Relaxed surfaces of HfGe (Fm-3m)

Miller indices refer to the conventional cell with roughly a = 5.4 Å. A slab's termination, or an adsorbate's site, needn't be the most stable one. Unless it was free, the lattice is the bulk crystal's, which may come from another functional.

A (100) slab (6 Ge and 6 Hf atoms), relaxed in r2SCAN:
12
Lattice="3.8302 0 0 0 3.8302 0 0 0 28.5417" pbc="T T F"
Ge 1.915 1.915 7.326
Hf 0 0 7.645
Hf 1.915 1.915 10.19
Ge 0 0 10.26
Ge 1.915 1.915 12.88
Hf 0 0 12.956
Hf 1.915 1.915 15.586
Ge 0 0 15.662
Ge 1.915 1.915 18.281
Hf 0 0 18.352
Hf 1.915 1.915 20.897
Ge 0 0 21.215

A (100) slab (4 Ge and 4 Hf atoms), relaxed in r2SCAN:
8
Lattice="3.8302 0 0 0 3.8302 0 0 0 23.125" pbc="T T F"
Ge 1.915 1.915 7.314
Hf 0 0 7.657
Hf 1.915 1.915 10.166
Ge 0 0 10.277
Ge 1.915 1.915 12.848
Hf 0 0 12.96
Hf 1.915 1.915 15.468
Ge 0 0 15.811

A (100) slab with H added as an adsorbate (16 Ge, 1 H and 16 Hf atoms), relaxed in r2SCAN with the first 16 atoms held:
33
Lattice="7.6604 0 0 0 7.6604 0 0 0 23.125" pbc="T T F"
Ge 1.915 1.915 6.064
Ge 5.745 1.915 6.064
Ge 1.915 5.745 6.064
Ge 5.745 5.745 6.064
Hf 0 0 6.407
Hf 3.83 0 6.407
Hf 0 3.83 6.407
Hf 3.83 3.83 6.407
Hf 1.915 1.915 8.916
Hf 5.745 1.915 8.916
Hf 1.915 5.745 8.916
Hf 5.745 5.745 8.916
Ge 0 0 9.027
Ge 3.83 0 9.027
Ge 0 3.83 9.027
Ge 3.83 3.83 9.027
Ge 1.921 1.912 11.6
Ge 5.739 1.912 11.6
Ge 1.908 5.746 11.606
Ge 5.752 5.746 11.606
Hf 0 0.012 11.686
Hf 0 3.823 11.702
Hf 3.83 3.835 11.706
Hf 3.83 7.652 11.704
Hf 1.896 1.908 14.211
Hf 5.765 1.908 14.211
Hf 1.982 5.718 14.225
Hf 5.678 5.718 14.225
Ge 0 3.886 14.538
Ge 0 7.525 14.533
Ge 3.83 0.016 14.566
Ge 3.83 3.778 14.569
H 0 1.518 15.123

A (100) slab with H added as an adsorbate (16 Ge, 1 H and 16 Hf atoms), relaxed in r2SCAN with the first 16 atoms held:
33
Lattice="7.6604 0 0 0 7.6604 0 0 0 23.125" pbc="T T F"
Ge 1.915 1.915 6.064
Ge 5.745 1.915 6.064
Ge 1.915 5.745 6.064
Ge 5.745 5.745 6.064
Hf 0 0 6.407
Hf 3.83 0 6.407
Hf 0 3.83 6.407
Hf 3.83 3.83 6.407
Hf 1.915 1.915 8.916
Hf 5.745 1.915 8.916
Hf 1.915 5.745 8.916
Hf 5.745 5.745 8.916
Ge 0 0 9.027
Ge 3.83 0 9.027
Ge 0 3.83 9.027
Ge 3.83 3.83 9.027
Ge 1.902 1.902 11.602
Ge 5.73 1.9 11.586
Ge 1.9 5.73 11.586
Ge 5.742 5.742 11.619
Hf 0.005 0.005 11.698
Hf 3.823 3.823 11.702
Hf 7.643 3.821 11.708
Hf 3.821 7.643 11.708
Hf 1.859 1.859 14.226
Hf 5.646 1.901 14.183
Hf 1.901 5.646 14.183
Hf 5.665 5.665 14.25
Ge 3.767 3.767 14.572
Ge 7.599 3.774 14.559
Ge 3.774 7.599 14.559
Ge 7.58 7.58 14.56
H 0.785 0.785 15.651

A (100) slab with H added as an adsorbate (16 Ge, 1 H and 16 Hf atoms), relaxed in r2SCAN with the first 16 atoms held:
33
Lattice="7.6604 0 0 0 7.6604 0 0 0 23.125" pbc="T T F"
Ge 1.915 1.915 6.064
Ge 5.745 1.915 6.064
Ge 1.915 5.745 6.064
Ge 5.745 5.745 6.064
Hf 0 0 6.407
Hf 3.83 0 6.407
Hf 0 3.83 6.407
Hf 3.83 3.83 6.407
Hf 1.915 1.915 8.916
Hf 5.745 1.915 8.916
Hf 1.915 5.745 8.916
Hf 5.745 5.745 8.916
Ge 0 0 9.027
Ge 3.83 0 9.027
Ge 0 3.83 9.027
Ge 3.83 3.83 9.027
Ge 1.915 1.915 11.572
Ge 5.745 1.915 11.592
Ge 1.915 5.745 11.593
Ge 5.745 5.745 11.638
Hf 3.835 3.834 11.713
Hf 7.656 3.834 11.713
Hf 3.835 7.655 11.713
Hf 7.656 7.655 11.713
Hf 1.915 1.913 14.19
Hf 5.745 1.914 14.21
Hf 1.915 5.743 14.211
Hf 5.745 5.743 14.42
Ge 0.018 0.016 14.571
Ge 3.813 0.016 14.571
Ge 0.018 3.811 14.573
Ge 3.812 3.811 14.573
H 5.745 5.748 16.265
